Relaxed surfaces of Rb2Si4O9 (P63/m)

Miller indices refer to the conventional cell with roughly a = 6.8 Å, c = 9.7 Å. A slab's termination, or an adsorbate's site, needn't be the most stable one. Unless it was free, the lattice is the bulk crystal's, which may come from another functional.

A (11-22) slab (72 O, 16 Rb and 32 Si atoms), relaxed in r2SCAN with the first 56 atoms held:
120
Lattice="11.694 0 0 0 11.6763 0 0 0 29.7571" pbc="T T F"
O 4.731 2.471 12.341
O 3.101 4.473 12.274
O 0.602 4.692 12.285
Si 4.703 0.821 12.382
Rb 8.269 7.784 12.45
Rb 2.422 9.73 12.45
O 10.431 2.924 12.55
O 6.14 0.219 12.722
O 8.331 1.365 13.148
O 0.021 11.457 13.107
Si 4.08 3.695 13.265
O 9.907 5.384 13.292
O 5.56 6.984 13.544
O 8.113 10.531 13.458
O 3.765 0.454 13.711
Si 9.593 2.143 13.738
O 5.341 4.473 13.854
O 1.957 6.057 13.896
O 7.532 5.619 14.281
O 3.241 2.914 14.453
Si 8.97 5.017 14.621
Rb 11.25 7.784 14.553
Rb 5.403 9.73 14.553
O 1.377 1.146 14.718
O 10.571 1.365 14.729
O 8.941 3.368 14.662
Si 0.018 0 14.879
Si 2.956 1.322 14.858
Si 5.865 5.838 14.879
Si 8.773 10.354 14.9
O 1.158 10.312 15.028
O 10.353 10.531 15.039
Si 2.76 6.659 15.136
O 2.788 8.309 15.095
Rb 6.326 1.946 15.204
Rb 0.479 3.892 15.204
O 8.488 8.763 15.304
O 4.197 6.057 15.476
O 9.772 5.619 15.862
O 6.388 7.203 15.903
Si 2.136 9.534 16.019
O 7.964 11.223 16.047
O 6.169 4.692 16.213
O 3.617 1.146 16.299
O 1.822 6.292 16.465
Si 7.65 7.981 16.492
O 0.014 0.219 16.65
O 3.398 10.312 16.609
O 5.589 11.457 17.035
O 1.298 8.752 17.207
Rb 9.307 1.946 17.307
Rb 3.46 3.892 17.307
O 6.998 9.206 17.416
Si 7.027 10.856 17.375
O 11.128 6.984 17.473
O 8.628 7.203 17.483
Rb 3.343 8.478 8.114
Rb 8.226 10.421 8.084
O 1.633 10.751 8.194
O 5.692 6.595 8.274
O 10.657 9.977 8.434
Rb 3.628 0.626 8.678
Si 0.383 10.295 9.024
O 5.328 10.06 9.123
O 8.061 5.952 9.545
Si 6.526 6.847 9.534
O 0.931 8.781 9.767
O 7.128 8.316 9.93
Si 9.527 6.027 10.045
O 10.41 7.29 10.173
Si 6.093 9.592 10.396
O 0.198 11.185 10.478
O 10.054 4.714 10.735
Si 0.048 8.101 10.883
O 5.906 6.297 10.992
O 7.228 10.63 10.986
O 4.039 0.141 11.154
Rb 7.052 3.749 11.626
O 5.258 8.768 11.638
O 9.443 11.479 11.576
O 0.912 6.999 11.688
Si 10.971 10.931 11.775
O 3.372 6.882 11.865
O 10.995 9.169 11.885
Si 4.969 7.174 12.047
Si 10.764 4.446 12.229
Si 7.839 11.569 12.246
Si 2.047 5.812 12.288
Si 3.799 0.086 17.493
Si 9.753 5.847 17.477
Si 6.788 4.521 17.704
Si 1.073 7.152 17.704
O 8.382 4.762 17.797
O 0.657 2.462 17.945
Si 0.759 0.798 17.965
O 10.775 4.59 18.011
O 6.473 2.831 18.062
O 2.25 0.204 18.196
Rb 10.492 9.578 18.224
O 7.873 11.384 18.675
O 4.487 1.038 18.759
O 5.915 5.306 18.811
Si 11.586 3.573 18.999
O 1.714 6.908 19.089
O 11.537 0.338 19.285
Si 5.533 2.159 19.265
Rb 4.264 7.619 19.398
O 10.384 2.589 19.674
Si 7.923 0.596 19.991
O 4.846 3.326 20.1
O 0.785 4.152 20.111
O 6.593 1.322 20.312
Si 5.844 4.752 20.447
Si 10.885 1.249 20.518
O 9.273 0.525 20.731
O 7.258 4.211 20.874
O 4.926 5.755 21.227
Rb 2.684 4.371 21.818
O 11.499 1.424 21.907
Rb 9.665 4.175 21.909
